Relaxed point defects in HfSi5N8 (Cmc21)

Each is one defect in a periodic cell, named by the atoms that it adds and removes. Nearby atoms may have rearranged, and its site needn't be the most stable one. Unless it was free, the lattice is the bulk crystal's, which may come from another functional.

N in place of one Si atom (Hf8N65Si39, charge -4, atomic moments summing to 0.7 μB), loosely relaxed in r2SCAN:
112
Lattice="5.922 0 7.7571 5.922 0 -7.7571 1.4805 13.5851 0" pbc="T T T"
Hf 5.93 0.313 -5.919
N 7.419 7.849 -5.811
Si 7.407 6.111 -5.676
N 5.922 12.251 -5.738
N 5.95 5.649 -4.859
N 7.421 10.285 -4.447
Si 5.921 11.214 -4.369
Si 8.894 11.254 -4.36
N 6.333 1.009 -4.159
Si 4.434 8.606 -4.231
Si 7.409 8.609 -4.231
N 8.944 1.474 -3.94
Si 7.407 2.017 -3.373
N 4.441 3.916 -3.378
Si 5.861 4.705 -3.357
N 5.922 8.188 -3.38
N 8.892 8.182 -3.377
N 7.386 3.77 -3.344
Si 8.859 4.718 -3.332
N 5.921 12.12 -2.997
N 8.953 12.2 -2.987
N 4.437 1.368 -2.517
Hf 4.494 13.361 -2.283
Hf 7.347 13.361 -2.279
Hf 10.325 13.256 -2.036
N 2.923 5.768 -1.909
N 5.962 5.768 -1.908
N 8.877 5.759 -1.912
N 7.401 1.326 -1.776
Si 2.956 7.49 -1.79
Si 5.927 7.491 -1.793
Si 8.88 7.497 -1.789
N 10.363 1.305 -1.71
N 4.451 1.034 -1.178
N 4.444 7.999 -0.976
N 7.404 8.014 -0.976
N 10.363 7.986 -0.97
N 8.866 3.294 -0.453
Si 1.503 2.319 -0.396
Si 7.379 2.322 -0.395
Si 10.363 2.345 -0.35
N 2.971 3.292 -0.404
N 5.913 3.296 -0.401
Si 2.962 4.993 -0.348
Si 5.923 4.997 -0.346
Si 8.876 4.987 -0.325
Si 11.851 4.982 -0.326
N 4.426 12.149 -0.336
N 7.417 12.14 -0.336
N 10.37 12.147 -0.244
Si 4.442 2.374 -0.105
Si 3.001 11.579 0.404
Si 5.92 11.646 0.362
Si 8.843 11.576 0.405
Si 11.843 11.55 0.445
N 1.486 5.443 0.499
N 4.441 5.445 0.502
N 10.365 5.424 0.504
N 7.399 5.455 0.501
Si 1.489 8.887 0.533
Si 4.45 8.907 0.525
Si 7.392 8.916 0.527
Si 10.356 8.877 0.539
N 2.961 9.824 0.512
N 8.888 9.821 0.517
N 11.842 9.811 0.521
N 5.918 9.861 0.522
N 1.536 1.293 0.915
N 7.343 1.294 0.915
N 10.362 1.392 1.002
N 4.44 1.53 1.339
Hf 8.871 0.311 1.835
N 10.363 7.838 1.95
N 7.383 7.873 1.948
N 4.445 7.858 1.951
N 2.989 12.254 2.004
N 5.92 12.339 1.994
N 8.853 12.254 2.004
Hf 2.927 0.411 2.059
Hf 5.954 0.41 2.059
Si 4.442 6.114 2.089
Si 7.399 6.129 2.083
Si 10.365 6.087 2.102
N 2.965 5.618 2.916
N 5.92 5.623 2.916
N 8.855 5.657 2.899
N 4.465 10.31 3.343
N 7.376 10.314 3.344
N 10.345 10.283 3.306
Si 5.921 11.302 3.378
Si 8.871 11.253 3.397
Si 4.451 8.625 3.532
Si 7.393 8.629 3.533
N 8.467 1.004 3.596
N 5.859 1.474 3.817
Si 7.398 2.016 4.383
N 7.42 3.77 4.41
Si 5.946 4.717 4.422
Si 8.944 4.707 4.398
N 5.921 8.177 4.386
N 8.874 8.193 4.384
Si 4.441 2.085 4.495
N 4.442 3.816 4.47
N 5.922 12.372 4.691
N 8.813 12.2 4.771
Hf 7.438 13.255 5.721
N 5.927 5.754 5.845
N 7.404 1.324 5.98
Si 5.924 7.489 5.97
N 7.397 8.004 6.785
N 5.938 3.29 7.302
N 7.394 12.145 7.512

Hf in place of one N atom (Hf9N63Si40, charge +1, atomic moments summing to 1.5 μB), loosely relaxed in r2SCAN:
112
Lattice="5.922 0 7.7571 5.922 0 -7.7571 1.4805 13.5851 0" pbc="T T T"
Hf 5.858 0.29 -6.085
N 7.393 7.831 -5.721
N 5.928 12.244 -5.706
Si 7.407 6.098 -5.618
N 5.899 5.583 -4.808
N 5.855 1.691 -4.386
N 4.449 10.337 -4.29
N 7.404 10.32 -4.294
Si 5.929 11.281 -4.281
Si 8.883 11.271 -4.269
Si 4.448 8.645 -4.122
Si 7.41 8.618 -4.138
Si 7.384 2.098 -3.58
Si 4.435 2.014 -3.431
N 4.438 3.798 -3.387
N 7.405 3.815 -3.305
Si 8.89 4.738 -3.297
Si 5.938 4.756 -3.259
N 5.926 8.171 -3.304
N 8.89 8.176 -3.294
N 8.882 12.333 -2.951
N 5.932 12.363 -2.971
N 7.362 1.349 -2.019
N 10.374 1.331 -1.979
Hf 10.37 13.27 -1.965
N 4.437 1.301 -1.897
Hf 4.441 13.214 -1.928
Hf 7.417 13.222 -1.924
N 2.963 5.744 -1.843
N 8.887 5.728 -1.847
N 5.915 5.751 -1.847
Si 2.97 7.491 -1.715
Si 5.925 7.496 -1.715
Si 8.884 7.478 -1.717
N 10.366 7.917 -0.869
N 4.448 7.969 -0.89
N 7.407 7.961 -0.89
Si 1.477 2.288 -0.556
Si 7.371 2.307 -0.575
Si 4.43 2.305 -0.472
N 2.946 3.253 -0.493
N 5.901 3.266 -0.512
Si 10.313 2.054 -0.43
N 8.897 3.216 -0.392
N 11.778 3.185 -0.337
Si 8.847 4.937 -0.3
Si 11.847 4.917 -0.291
Si 2.953 4.952 -0.27
Si 5.903 4.962 -0.274
N 1.498 12.078 -0.204
N 4.449 12.077 -0.176
N 7.405 12.082 -0.176
N 10.367 12.108 -0.194
Si 2.963 11.493 0.518
Si 5.929 11.503 0.53
Si 8.893 11.512 0.52
Si 11.856 11.494 0.484
N 1.456 1.096 0.621
N 7.391 1.122 0.601
N 1.463 5.367 0.571
N 4.429 5.381 0.577
N 7.391 5.379 0.569
Si 1.484 8.838 0.607
Si 4.447 8.846 0.618
Si 7.409 8.848 0.613
Si 10.366 8.862 0.595
N 2.962 9.775 0.617
N 5.929 9.783 0.623
N 8.889 9.79 0.603
N 11.849 9.777 0.582
N 10.347 5.267 0.655
N 4.441 1.171 0.76
Hf 9.019 0.332 1.543
Hf 2.938 0.3 1.785
Hf 5.973 0.305 1.789
Hf 10.322 3.269 1.972
N 4.446 7.839 2.04
N 7.418 7.835 2.038
N 10.366 7.875 2.038
Si 4.435 6.106 2.149
Si 7.385 6.103 2.142
N 2.94 12.279 2.083
N 5.924 12.29 2.093
N 8.922 12.305 2.075
Si 10.356 6.184 2.172
N 2.954 5.619 2.966
N 5.917 5.62 2.969
N 8.893 5.586 2.954
N 8.952 1.694 3.351
N 7.415 10.329 3.444
N 2.953 1.547 3.478
N 5.939 1.556 3.473
N 4.446 10.323 3.455
Si 5.928 11.271 3.493
Si 8.896 11.292 3.474
Si 4.449 8.619 3.622
Si 7.409 8.625 3.62
Si 4.447 2.083 4.208
Si 7.43 2.092 4.179
N 4.438 3.798 4.441
N 7.395 3.812 4.458
Si 5.909 4.734 4.462
Si 8.858 4.755 4.501
N 5.93 8.176 4.468
N 8.892 8.174 4.456
N 5.926 12.326 4.817
N 8.89 12.335 4.804
N 7.442 1.342 5.748
Hf 7.408 13.253 5.8
N 5.908 5.714 5.918
Si 5.929 7.469 6.043
N 7.409 7.947 6.867

Hf in place of one N atom (Hf9N63Si40, charge +3), loosely relaxed in r2SCAN:
112
Lattice="5.922 0 7.7571 5.922 0 -7.7571 1.4805 13.5851 0" pbc="T T T"
Hf 5.886 0.278 -6.114
N 7.381 7.822 -5.732
N 5.922 12.283 -5.737
N 8.84 12.305 -5.688
Si 7.426 6.091 -5.639
N 5.896 5.492 -4.861
N 5.855 1.753 -4.426
N 4.451 10.339 -4.31
N 7.392 10.322 -4.323
Si 5.926 11.285 -4.301
Si 8.871 11.263 -4.288
Si 4.446 8.643 -4.129
Si 7.403 8.611 -4.15
Si 7.387 2.104 -3.546
Si 4.442 2.021 -3.411
N 4.442 3.796 -3.399
N 7.416 3.813 -3.285
Si 8.899 4.739 -3.301
N 5.92 8.154 -3.321
N 8.881 8.174 -3.302
Si 5.956 4.759 -3.247
N 8.865 12.333 -2.977
N 5.923 12.396 -3.015
N 7.348 1.342 -1.981
Hf 10.357 13.25 -2.009
N 4.441 1.291 -1.894
N 10.363 1.321 -1.903
N 2.973 5.752 -1.855
N 5.911 5.752 -1.853
Hf 4.435 13.199 -1.929
Hf 7.409 13.201 -1.931
N 8.892 5.716 -1.848
Si 2.967 7.503 -1.724
Si 5.918 7.503 -1.721
Si 8.877 7.477 -1.723
N 10.362 7.915 -0.876
N 4.441 7.979 -0.902
N 7.401 7.957 -0.899
Si 1.51 2.292 -0.525
Si 4.441 2.308 -0.467
Si 7.373 2.291 -0.526
N 2.967 3.26 -0.5
N 5.916 3.259 -0.5
Si 10.363 2.048 -0.352
Si 8.858 4.938 -0.302
Si 11.869 4.938 -0.303
Si 2.972 4.964 -0.282
Si 5.91 4.962 -0.281
N 8.922 3.189 -0.243
N 11.805 3.189 -0.242
N 1.49 12.125 -0.213
N 4.447 12.081 -0.178
N 7.395 12.089 -0.178
N 10.355 12.125 -0.214
Si 11.845 11.502 0.449
Si 2.955 11.498 0.498
Si 5.923 11.492 0.522
Si 8.885 11.506 0.495
N 10.363 5.278 0.645
N 1.484 5.376 0.55
N 4.441 5.387 0.565
N 7.398 5.374 0.551
Si 1.479 8.839 0.597
Si 4.44 8.848 0.61
Si 7.404 8.84 0.603
Si 10.364 8.867 0.579
N 2.952 9.786 0.613
N 5.926 9.78 0.621
N 8.885 9.792 0.595
N 11.845 9.791 0.571
N 1.473 1.11 0.666
N 7.41 1.112 0.666
N 4.44 1.184 0.782
Hf 8.92 0.279 1.643
Hf 2.942 0.301 1.816
Hf 5.94 0.305 1.814
Hf 10.364 3.414 2.043
N 4.438 7.838 2.03
N 7.425 7.818 2.027
N 10.368 7.88 2.03
Si 4.441 6.108 2.139
Si 7.379 6.089 2.119
N 5.923 12.294 2.084
N 8.925 12.307 2.067
Si 10.364 6.201 2.152
N 8.91 5.492 2.897
N 2.961 5.609 2.959
N 5.921 5.609 2.959
N 8.951 1.755 3.331
N 4.433 10.325 3.431
N 7.412 10.322 3.428
N 2.954 1.505 3.543
N 5.929 1.507 3.542
Si 5.921 11.255 3.476
Si 8.891 11.273 3.47
Si 4.438 8.615 3.61
Si 7.403 8.611 3.606
Si 7.418 2.104 4.211
Si 4.441 2.076 4.269
N 8.889 8.158 4.434
N 4.441 3.789 4.46
N 7.388 3.814 4.472
Si 5.905 4.739 4.456
Si 8.849 4.758 4.509
N 5.921 8.179 4.454
N 5.924 12.327 4.787
N 8.898 12.339 4.78
N 7.458 1.343 5.777
Hf 7.408 13.254 5.754
N 5.911 5.717 5.908
Si 5.925 7.479 6.032
N 7.405 7.955 6.854

Hf in place of one N atom (Hf9N63Si40, charge +5), loosely relaxed in r2SCAN:
112
Lattice="5.922 0 7.7571 5.922 0 -7.7571 1.4805 13.5851 0" pbc="T T T"
Hf 5.97 0.164 -5.922
N 7.372 7.818 -5.762
Si 7.431 6.087 -5.669
N 5.921 12.273 -5.729
N 5.867 5.444 -4.908
N 5.858 1.689 -4.37
N 4.452 10.329 -4.304
N 7.389 10.307 -4.327
Si 8.879 11.217 -4.269
Si 5.927 11.256 -4.28
Si 7.4 8.591 -4.176
Si 4.447 8.631 -4.143
Si 7.398 2.09 -3.487
Si 4.442 1.995 -3.384
N 4.442 3.769 -3.445
N 5.92 8.125 -3.354
N 7.414 3.799 -3.301
Si 8.9 4.733 -3.323
Si 5.957 4.75 -3.261
N 8.881 8.167 -3.337
N 8.846 12.323 -2.989
N 5.924 12.419 -3.041
Hf 10.35 13.24 -2.051
N 4.441 1.29 -1.86
N 7.351 1.331 -1.912
N 2.976 5.745 -1.881
N 5.908 5.744 -1.878
N 8.893 5.728 -1.884
Hf 4.439 13.202 -1.928
Hf 7.406 13.205 -1.932
N 10.363 1.288 -1.807
Si 8.877 7.492 -1.755
Si 2.968 7.501 -1.748
Si 5.917 7.501 -1.744
N 10.363 7.923 -0.904
N 4.441 7.985 -0.93
N 7.401 7.965 -0.928
Si 1.515 2.29 -0.459
Si 4.441 2.334 -0.458
Si 7.369 2.29 -0.461
N 2.961 3.264 -0.49
N 5.921 3.263 -0.489
Si 10.363 2.221 -0.403
Si 2.976 4.973 -0.3
Si 5.908 4.972 -0.299
Si 8.846 4.99 -0.336
Si 11.881 4.989 -0.335
N 8.915 3.242 -0.25
N 11.812 3.241 -0.248
N 4.448 12.122 -0.161
N 7.392 12.136 -0.162
N 1.483 12.213 -0.178
N 10.363 12.214 -0.179
Si 11.846 11.519 0.437
N 1.488 5.395 0.52
N 4.441 5.397 0.54
N 7.395 5.394 0.521
Si 10.365 8.886 0.539
N 11.847 9.814 0.534
Si 2.958 11.509 0.484
Si 5.923 11.499 0.528
Si 8.88 11.522 0.478
N 10.364 5.302 0.619
Si 1.477 8.842 0.566
Si 7.405 8.844 0.574
Si 4.44 8.851 0.582
N 2.947 9.803 0.583
N 5.927 9.791 0.601
N 8.888 9.815 0.559
N 1.421 1.163 0.794
N 4.44 1.24 0.82
N 7.464 1.165 0.793
Hf 8.831 0.165 1.84
Hf 2.979 0.323 1.823
Hf 5.906 0.328 1.821
Hf 10.365 3.481 2.024
N 4.436 7.837 1.999
N 7.434 7.813 1.999
N 10.368 7.909 2
Si 4.44 6.107 2.114
Si 7.374 6.085 2.089
Si 10.364 6.245 2.117
N 2.945 12.28 2.09
N 5.924 12.298 2.091
N 8.895 12.28 2.088
N 8.939 5.443 2.849
N 2.958 5.596 2.935
N 5.923 5.595 2.934
N 8.947 1.692 3.387
N 4.439 10.309 3.428
N 7.408 10.303 3.428
Si 5.922 11.236 3.471
Si 8.881 11.229 3.49
N 2.959 1.435 3.626
N 5.923 1.438 3.626
Si 4.44 8.597 3.582
Si 7.401 8.59 3.582
Si 4.441 2.049 4.325
Si 7.407 2.089 4.271
Si 5.904 4.733 4.434
N 8.889 8.132 4.401
N 5.921 8.163 4.419
N 4.44 3.763 4.469
N 7.39 3.799 4.455
Si 8.848 4.75 4.495
N 5.924 12.304 4.787
N 8.917 12.336 4.767
Hf 7.415 13.245 5.713
N 7.455 1.331 5.846
N 5.911 5.725 5.873
Si 5.926 7.489 6
N 7.405 7.96 6.824

Hf in place of one N atom (Hf9N63Si40, charge -1, atomic moments summing to 1.5 μB), loosely relaxed in r2SCAN:
112
Lattice="5.922 0 7.7571 5.922 0 -7.7571 1.4805 13.5851 0" pbc="T T T"
Hf 5.844 0.356 -6.26
N 7.4 7.843 -5.744
N 5.946 12.247 -5.688
Si 7.407 6.106 -5.643
N 5.924 5.612 -4.819
N 5.907 1.538 -4.303
N 4.447 10.319 -4.299
N 7.414 10.322 -4.3
Si 5.934 11.277 -4.28
Si 8.885 11.299 -4.263
Si 4.448 8.624 -4.159
Si 7.41 8.624 -4.161
Si 4.474 1.998 -3.463
Si 7.375 2.053 -3.519
N 4.436 3.775 -3.422
N 7.399 3.795 -3.319
Si 5.928 4.729 -3.312
Si 8.875 4.731 -3.317
N 5.927 8.167 -3.328
N 8.891 8.181 -3.32
N 5.925 12.326 -2.956
N 8.897 12.333 -2.933
N 4.438 1.295 -1.902
N 7.361 1.348 -1.934
N 10.306 1.367 -1.896
N 2.963 5.747 -1.881
N 5.899 5.734 -1.881
N 8.865 5.747 -1.881
Hf 4.434 13.188 -1.92
Hf 7.414 13.228 -1.948
Hf 10.381 13.297 -1.918
Si 2.966 7.487 -1.741
Si 5.921 7.48 -1.746
Si 8.879 7.491 -1.746
N 10.36 7.94 -0.899
N 4.446 7.972 -0.915
N 7.4 7.979 -0.923
Si 1.566 2.315 -0.555
Si 4.448 2.286 -0.463
Si 7.364 2.312 -0.501
N 3.026 3.283 -0.548
N 5.893 3.267 -0.48
Si 10.812 1.847 -0.303
Si 11.871 4.912 -0.341
Si 2.967 4.96 -0.299
Si 5.893 4.966 -0.293
Si 8.805 4.994 -0.316
N 8.717 3.321 -0.203
N 1.517 12.086 -0.169
N 4.456 12.07 -0.162
N 7.398 12.074 -0.19
N 10.338 12.072 -0.181
N 1.481 5.395 0.541
N 7.344 5.506 0.537
Si 2.977 11.503 0.541
Si 5.934 11.515 0.545
Si 8.872 11.493 0.518
Si 11.849 11.525 0.497
N 10.355 5.267 0.586
N 4.426 5.415 0.555
Si 4.447 8.85 0.598
Si 7.399 8.847 0.595
Si 1.483 8.854 0.588
Si 10.366 8.856 0.585
N 2.967 9.778 0.606
N 5.925 9.784 0.61
N 8.881 9.768 0.594
N 11.846 9.788 0.576
N 7.396 1.123 0.689
N 4.473 1.177 0.799
N 1.663 1.278 0.75
Hf 8.934 0.233 1.672
Hf 9.705 3.053 1.709
Hf 2.929 0.31 1.878
Hf 5.946 0.308 1.853
N 4.445 7.848 2.025
N 10.366 7.836 2.007
N 7.409 7.859 2.038
Si 4.433 6.112 2.135
Si 7.369 6.132 2.131
Si 10.376 6.118 2.124
N 8.889 12.244 2.084
N 2.958 12.29 2.088
N 5.958 12.268 2.113
N 2.952 5.626 2.949
N 8.88 5.56 2.905
N 5.911 5.627 2.96
N 8.914 1.666 3.385
N 4.448 10.338 3.464
N 7.408 10.329 3.489
Si 5.933 11.295 3.538
Si 8.886 11.286 3.513
N 2.959 1.526 3.572
N 5.914 1.532 3.572
Si 4.448 8.638 3.602
Si 7.404 8.635 3.615
Si 7.417 2.07 4.236
Si 4.425 2.086 4.303
N 4.43 3.814 4.437
N 7.398 3.803 4.413
N 5.922 8.187 4.448
N 8.891 8.159 4.429
Si 5.911 4.733 4.459
Si 8.87 4.731 4.466
N 8.879 12.332 4.83
N 5.922 12.342 4.858
N 7.502 1.318 5.786
N 5.911 5.753 5.88
Hf 7.393 13.347 5.882
Si 5.924 7.484 6.019
N 7.408 7.969 6.84
N 6.05 3.259 7.137

Hf in place of one N atom (Hf9N63Si40, charge -3, atomic moments summing to 1.4 μB), loosely relaxed in r2SCAN:
112
Lattice="5.922 0 7.7571 5.922 0 -7.7571 1.4805 13.5851 0" pbc="T T T"
Hf 5.895 0.241 -6.346
N 7.397 7.867 -5.65
N 5.921 12.275 -5.658
Si 7.423 6.138 -5.557
N 5.926 5.64 -4.761
N 5.883 1.803 -4.6
N 4.454 10.351 -4.251
N 7.388 10.358 -4.246
Si 8.868 11.319 -4.212
Si 5.921 11.361 -4.198
Si 4.447 8.661 -4.09
Si 7.395 8.67 -4.085
Si 7.377 2.145 -3.715
Si 4.442 2.116 -3.643
N 4.442 3.849 -3.286
N 7.405 3.855 -3.309
Si 8.889 4.749 -3.246
Si 5.925 4.761 -3.248
N 5.92 8.2 -3.246
N 8.878 8.208 -3.249
N 8.812 12.334 -2.88
N 5.921 12.398 -2.863
N 7.378 1.41 -2.16
N 4.441 1.378 -2.077
Hf 10.357 13.274 -1.884
N 2.96 5.761 -1.813
N 5.923 5.758 -1.814
N 8.879 5.766 -1.815
Hf 4.42 13.307 -1.813
Hf 7.425 13.306 -1.813
Si 2.961 7.492 -1.674
Si 5.923 7.489 -1.675
Si 8.879 7.499 -1.679
N 7.401 7.982 -0.854
N 4.445 7.961 -0.844
N 10.362 7.957 -0.841
Si 1.475 2.304 -0.652
Si 7.409 2.302 -0.654
Si 4.442 2.3 -0.591
N 2.979 3.26 -0.505
N 5.905 3.258 -0.506
Si 10.364 1.212 -0.414
N 8.723 3.324 -0.255
N 12.006 3.327 -0.253
Si 2.97 4.948 -0.242
Si 5.913 4.945 -0.243
Si 8.813 4.979 -0.248
Si 11.915 4.981 -0.246
N 1.517 11.964 -0.156
N 4.457 11.979 -0.156
N 7.386 11.977 -0.156
N 10.326 11.964 -0.156
N 1.653 0.943 0.336
N 7.229 0.936 0.329
N 4.441 1.038 0.541
Si 11.843 11.482 0.541
N 10.363 5.333 0.638
N 4.442 5.375 0.617
N 1.535 5.499 0.61
N 7.349 5.492 0.609
Si 2.984 11.449 0.559
Si 8.859 11.45 0.559
Si 5.921 11.466 0.563
Si 1.48 8.844 0.665
Si 4.446 8.823 0.671
Si 7.397 8.827 0.674
Si 10.364 8.845 0.662
N 2.973 9.734 0.683
N 5.92 9.743 0.695
N 8.873 9.734 0.683
N 11.842 9.757 0.662
Hf 10.365 2.895 1.265
Hf 8.908 0.241 1.413
Hf 2.929 0.28 1.725
Hf 5.955 0.28 1.724
N 4.444 7.828 2.092
N 7.402 7.851 2.112
N 10.366 7.85 2.09
N 2.976 12.255 2.107
N 5.923 12.273 2.122
N 8.868 12.255 2.107
Si 4.442 6.096 2.19
Si 7.381 6.124 2.201
Si 10.364 6.128 2.196
N 2.97 5.646 3.019
N 5.912 5.639 3.019
N 8.881 5.635 2.996
N 8.922 1.804 3.158
N 2.957 1.686 3.286
N 5.927 1.686 3.287
N 4.429 10.334 3.495
N 7.415 10.341 3.505
Si 5.92 11.291 3.55
Si 8.899 11.32 3.544
Si 4.436 8.642 3.658
Si 7.408 8.654 3.673
Si 7.428 2.145 4.044
Si 4.441 2.108 4.128
N 4.44 3.825 4.482
N 7.4 3.855 4.453
Si 5.915 4.748 4.514
Si 8.882 4.761 4.512
N 5.919 8.206 4.507
N 8.891 8.2 4.509
N 5.919 12.256 4.908
N 8.956 12.336 4.875
N 4.442 1.258 5.591
N 7.426 1.409 5.601
N 5.925 5.766 5.943
Hf 7.407 13.271 5.87
Si 5.922 7.5 6.077
N 7.401 7.988 6.9

Hf in place of one N atom (Hf9N63Si40, charge +2, atomic moments summing to 0.8 μB), loosely relaxed in r2SCAN:
112
Lattice="5.922 0 7.7571 5.922 0 -7.7571 1.4805 13.5851 0" pbc="T T T"
Hf 5.836 0.302 -6.12
N 7.384 7.821 -5.726
N 5.922 12.242 -5.706
N 8.85 12.288 -5.667
Si 7.425 6.092 -5.637
N 5.901 5.501 -4.857
N 5.858 1.792 -4.441
N 4.447 10.328 -4.278
N 7.396 10.313 -4.29
Si 5.926 11.275 -4.28
Si 8.872 11.267 -4.27
Si 4.444 8.636 -4.123
Si 7.405 8.609 -4.141
Si 7.394 2.115 -3.571
Si 4.442 2.035 -3.423
N 4.442 3.81 -3.401
N 7.419 3.825 -3.287
Si 8.901 4.743 -3.302
N 5.92 8.144 -3.317
N 8.884 8.166 -3.298
Si 5.957 4.763 -3.249
N 5.923 12.38 -2.983
N 8.87 12.326 -2.948
N 7.348 1.349 -2.014
Hf 10.361 13.254 -1.979
N 4.441 1.295 -1.914
N 10.363 1.337 -1.949
N 2.972 5.754 -1.853
N 5.912 5.754 -1.85
Hf 4.433 13.2 -1.911
Hf 7.412 13.202 -1.912
N 8.893 5.722 -1.849
Si 2.965 7.501 -1.719
Si 5.918 7.502 -1.716
Si 8.878 7.478 -1.719
N 10.361 7.916 -0.872
N 4.441 7.98 -0.897
N 7.401 7.96 -0.894
Si 1.508 2.289 -0.552
Si 7.375 2.289 -0.552
Si 4.441 2.299 -0.475
N 2.97 3.261 -0.514
N 5.913 3.26 -0.514
Si 10.364 2.045 -0.387
N 8.917 3.199 -0.277
N 11.81 3.2 -0.277
Si 8.859 4.937 -0.306
Si 11.867 4.938 -0.308
Si 2.973 4.958 -0.283
Si 5.91 4.957 -0.282
N 1.484 12.107 -0.199
N 4.444 12.069 -0.165
N 7.398 12.076 -0.165
N 10.36 12.107 -0.199
Si 2.95 11.5 0.525
Si 5.923 11.493 0.538
Si 8.891 11.506 0.522
Si 11.845 11.494 0.482
N 1.481 1.098 0.614
N 7.402 1.098 0.615
N 10.363 5.276 0.641
N 1.484 5.375 0.551
N 4.441 5.386 0.566
N 7.399 5.375 0.553
Si 1.479 8.839 0.604
Si 7.405 8.844 0.609
Si 4.439 8.851 0.615
Si 10.364 8.862 0.589
N 2.951 9.781 0.62
N 5.926 9.777 0.627
N 8.887 9.786 0.605
N 11.844 9.777 0.58
N 4.44 1.161 0.752
Hf 8.968 0.303 1.638
Hf 2.918 0.294 1.79
Hf 5.962 0.296 1.789
Hf 10.364 3.368 2.026
N 4.438 7.839 2.034
N 7.423 7.821 2.032
N 10.366 7.87 2.035
Si 4.441 6.109 2.139
Si 7.38 6.093 2.121
N 5.922 12.291 2.095
N 8.914 12.289 2.088
Si 10.364 6.188 2.152
N 8.904 5.503 2.901
N 2.962 5.612 2.957
N 5.92 5.615 2.957
N 8.948 1.793 3.316
N 7.407 10.32 3.449
N 2.952 1.536 3.495
N 5.931 1.538 3.494
N 4.437 10.323 3.451
Si 5.921 11.265 3.491
Si 8.89 11.274 3.488
Si 4.439 8.617 3.616
Si 7.402 8.613 3.613
Si 4.441 2.082 4.229
Si 7.411 2.116 4.186
N 4.441 3.798 4.449
N 8.885 8.15 4.439
N 7.386 3.826 4.469
Si 5.903 4.744 4.455
Si 8.849 4.762 4.507
N 5.921 8.175 4.459
N 5.923 12.328 4.81
N 8.893 12.332 4.809
N 7.457 1.349 5.743
Hf 7.404 13.258 5.783
N 5.91 5.724 5.906
Si 5.925 7.481 6.037
N 7.405 7.954 6.86

Hf in place of one N atom (Hf9N63Si40, charge +4, atomic moments summing to 0.7 μB), loosely relaxed in r2SCAN:
112
Lattice="5.922 0 7.7571 5.922 0 -7.7571 1.4805 13.5851 0" pbc="T T T"
Hf 5.943 0.203 -5.985
N 7.376 7.821 -5.755
Si 7.43 6.089 -5.663
N 5.922 12.27 -5.726
N 5.88 5.474 -4.891
N 5.863 1.687 -4.376
N 4.451 10.335 -4.302
N 7.391 10.311 -4.325
Si 8.875 11.236 -4.281
Si 5.927 11.267 -4.288
Si 7.402 8.598 -4.169
Si 4.446 8.64 -4.138
Si 7.395 2.088 -3.5
Si 4.442 2.005 -3.398
N 4.442 3.779 -3.423
N 7.413 3.8 -3.298
Si 8.899 4.73 -3.318
Si 5.956 4.753 -3.26
N 5.92 8.137 -3.345
N 8.881 8.167 -3.326
N 8.852 12.327 -2.988
N 5.924 12.408 -3.028
Hf 10.352 13.241 -2.043
N 4.44 1.289 -1.872
N 7.348 1.333 -1.925
N 2.975 5.75 -1.875
N 5.909 5.749 -1.873
N 8.891 5.721 -1.876
Hf 4.437 13.195 -1.931
Hf 7.409 13.2 -1.934
N 10.362 1.295 -1.826
Si 2.967 7.502 -1.743
Si 5.917 7.502 -1.739
Si 8.877 7.483 -1.745
N 10.363 7.922 -0.898
N 4.441 7.984 -0.923
N 7.4 7.962 -0.921
Si 1.511 2.293 -0.473
Si 4.441 2.322 -0.461
Si 7.373 2.293 -0.474
N 2.964 3.264 -0.495
N 5.919 3.263 -0.495
Si 10.363 2.133 -0.339
Si 2.975 4.97 -0.299
Si 5.908 4.969 -0.297
Si 8.852 4.967 -0.325
Si 11.874 4.967 -0.325
N 8.918 3.221 -0.234
N 11.809 3.221 -0.232
N 4.447 12.105 -0.173
N 7.393 12.119 -0.173
N 1.485 12.177 -0.202
N 10.361 12.176 -0.203
Si 11.846 11.518 0.444
N 1.488 5.391 0.525
N 4.441 5.395 0.545
N 7.395 5.389 0.526
Si 10.365 8.884 0.548
N 11.847 9.809 0.541
Si 2.955 11.506 0.486
Si 5.923 11.498 0.521
Si 8.884 11.519 0.48
N 10.363 5.319 0.619
Si 1.476 8.843 0.573
Si 7.405 8.844 0.58
Si 4.44 8.851 0.589
N 2.949 9.796 0.589
N 5.927 9.788 0.603
N 8.886 9.808 0.564
N 1.448 1.148 0.761
N 7.437 1.15 0.762
N 4.439 1.222 0.812
Hf 8.863 0.206 1.774
Hf 2.972 0.307 1.829
Hf 5.911 0.313 1.827
Hf 10.364 3.534 2.031
N 4.436 7.838 2.007
N 7.43 7.817 2.005
N 10.368 7.911 2.009
Si 4.44 6.107 2.12
Si 7.375 6.087 2.095
Si 10.364 6.243 2.13
N 2.935 12.286 2.076
N 5.923 12.289 2.086
N 8.906 12.289 2.072
N 8.926 5.474 2.866
N 2.96 5.599 2.941
N 5.922 5.599 2.941
N 8.942 1.689 3.382
N 4.436 10.314 3.426
N 7.411 10.311 3.425
Si 5.921 11.241 3.472
Si 8.886 11.25 3.478
N 2.961 1.449 3.61
N 5.922 1.451 3.61
Si 4.439 8.603 3.59
Si 7.402 8.599 3.587
Si 4.441 2.055 4.325
Si 7.409 2.088 4.257
Si 5.905 4.73 4.438
N 8.888 8.143 4.41
N 5.921 8.169 4.43
N 4.441 3.77 4.461
N 7.391 3.801 4.459
Si 8.849 4.752 4.496
N 5.924 12.311 4.785
N 8.911 12.339 4.767
Hf 7.412 13.246 5.721
N 7.457 1.333 5.833
N 5.912 5.721 5.881
Si 5.926 7.483 6.01
N 7.406 7.959 6.832
